Relaxed crystal structures

AlB3O6 (P63/m), relaxed in r2SCAN:
{"group": "P6_3/m", "cell": {"a": 6.911, "c": 5.054}, "sites": [["Al", "2b", 0, 0, 0], ["B", "6h", 0.2622, 0.4415, 0.25], ["O", "6h", 0.1902, 0.2182, 0.25], ["O", "6h", 0.4043, 0.8909, 0.25]]}

AlBO3 (P-62c), relaxed in r2SCAN:
{"group": "P-62c", "cell": {"a": 4.538, "c": 9.42}, "sites": [["Al", "4f", "1/3", "2/3", 0.1132], ["B", "2a", 0, 0, 0], ["B", "2d", "2/3", "1/3", 0.25], ["O", "6g", 0.3032, 0, 0], ["O", "6h", 0.3983, 0.3935, 0.25]]}

AlB3O6 (Pnma), relaxed in r2SCAN:
{"group": "Pnma", "cell": {"a": 12.261, "b": 5.192, "c": 6.781}, "sites": [["Al", "4a", 0, 0, 0], ["B", "4c", 0.1528, 0.25, 0.7474], ["B", "4c", 0.1874, 0.25, 0.1027], ["B", "4c", 0.2782, 0.25, 0.4373], ["O", "4c", 0.0446, 0.25, 0.7924], ["O", "4c", 0.078, 0.25, 0.1472], ["O", "4c", 0.3864, 0.25, 0.4961], ["O", "4c", 0.2244, 0.25, 0.9084], ["O", "4c", 0.268, 0.25, 0.2367], ["O", "4c", 0.1905, 0.25, 0.5585]]}

AlB3O6 (P63/m), relaxed in PBE0:
{"group": "P6_3/m", "cell": {"a": 6.966, "c": 5.089}, "sites": [["Al", "2b", 0, 0, 0], ["B", "6h", 0.2571, 0.4425, 0.25], ["O", "6h", 0.1809, 0.2202, 0.25], ["O", "6h", 0.4091, 0.8895, 0.25]]}
